Relaxed crystal structures

CuI (P3m1), relaxed in r2SCAN+D3:
{"group": "P3m1", "cell": {"a": 4.1, "c": 21.551}, "sites": [["Cu", "1a", 0, 0, 0], ["Cu", "1a", 0, 0, 0.3338], ["Cu", "1a", 0, 0, 0.6669], ["Cu", "1b", "1/3", "2/3", 0.2713], ["Cu", "1b", "1/3", "2/3", 0.9374], ["Cu", "1c", "2/3", "1/3", 0.6043], ["I", "1a", 0, 0, 0.2143], ["I", "1a", 0, 0, 0.5474], ["I", "1a", 0, 0, 0.8805], ["I", "1b", "1/3", "2/3", 0.057], ["I", "1b", "1/3", "2/3", 0.3909], ["I", "1c", "2/3", "1/3", 0.7239]]}

Cu3TaTe4 (P-43m), relaxed in r2SCAN+D3:
{"group": "P-43m", "cell": {"a": 5.894}, "sites": [["Ta", "1a", 0, 0, 0], ["Cu", "3d", 0.5, 0, 0], ["Te", "4e", 0.2594, 0.2594, 0.2594]]}

LuCuTe2 (P3m1), relaxed in r2SCAN+D3:
{"group": "P3m1", "cell": {"a": 4.266, "c": 6.797}, "sites": [["Lu", "1a", 0, 0, 0], ["Te", "1b", "1/3", "2/3", 0.2417], ["Te", "1c", "2/3", "1/3", 0.7286], ["Cu", "1b", "1/3", "2/3", 0.6218]]}

CuAuI2 (I-42d), relaxed in r2SCAN+D3:
{"group": "I-42d", "cell": {"a": 6.239, "c": 12.196}, "sites": [["Cu", "4a", 0, 0, 0], ["Au", "4b", 0, 0, 0.5], ["I", "8d", 0.2228, 0.25, 0.125]]}

AuI (P42/ncm), relaxed in r2SCAN+D3:
{"group": "P4_2/ncm", "origin": 2, "cell": {"a": 4.29, "c": 14.051}, "sites": [["Au", "4d", 0, 0, 0], ["I", "4e", 0.25, 0.25, 0.1526]]}

CuAuI2 (Cmme), relaxed in r2SCAN+D3:
{"group": "Cmme", "cell": {"a": 6.11, "b": 5.662, "c": 13.477}, "sites": [["Au", "4c", 0, 0, 0], ["Cu", "4b", 0.25, 0, 0.5], ["I", "4g", 0, 0.25, 0.1655], ["I", "4g", 0, 0.25, 0.6214]]}

CuI (Fm-3m), relaxed in r2SCAN+D3:
{"group": "Fm-3m", "cell": {"a": 5.662}, "sites": [["Cu", "4a", 0, 0, 0], ["I", "4b", 0.5, 0.5, 0.5]]}

Cu2AuTaTe4 (P-42m), relaxed in r2SCAN+D3:
{"group": "P-42m", "cell": {"a": 5.944, "c": 6.098}, "sites": [["Ta", "1a", 0, 0, 0], ["Cu", "2e", 0.5, 0, 0], ["Au", "1c", 0, 0, 0.5], ["Te", "4n", 0.2649, 0.2649, 0.2424]]}

CuAuIBr (Cmme), relaxed in r2SCAN+D3:
{"group": "Cmme", "cell": {"a": 5.977, "b": 5.634, "c": 12.683}, "sites": [["Au", "4c", 0, 0, 0], ["Cu", "4b", 0.25, 0, 0.5], ["I", "4g", 0, 0.25, 0.1768], ["Br", "4g", 0, 0.25, 0.6129]]}

CuI (P4/nmm), relaxed in r2SCAN+D3:
{"group": "P4/nmm", "origin": 2, "cell": {"a": 4.057, "c": 6.337}, "sites": [["Cu", "2a", 0.75, 0.25, 0], ["I", "2c", 0.25, 0.25, 0.2667]]}

CuI (F-43m), relaxed in r2SCAN+D3:
{"group": "F-43m", "cell": {"a": 5.98}, "sites": [["Cu", "4a", 0, 0, 0], ["I", "4c", 0.25, 0.25, 0.25]]}

Cu3I4 (P-43m), relaxed in r2SCAN+D3:
{"group": "P-43m", "cell": {"a": 5.888}, "sites": [["Cu", "3d", 0.5, 0, 0], ["I", "4e", 0.2558, 0.2558, 0.2558]]}

Cu2HgHfTe4 (P-42m), relaxed in r2SCAN+D3:
{"group": "P-42m", "cell": {"a": 6.017, "c": 6.376}, "sites": [["Hf", "1a", 0, 0, 0], ["Cu", "2e", 0.5, 0, 0], ["Hg", "1c", 0, 0, 0.5], ["Te", "4n", 0.2709, 0.2709, 0.2355]]}

AgCu2TaTe4 (P-42m), relaxed in r2SCAN+D3:
{"group": "P-42m", "cell": {"a": 5.929, "c": 6.27}, "sites": [["Ta", "1a", 0, 0, 0], ["Cu", "2e", 0.5, 0, 0], ["Ag", "1c", 0, 0, 0.5], ["Te", "4n", 0.2634, 0.2634, 0.2377]]}
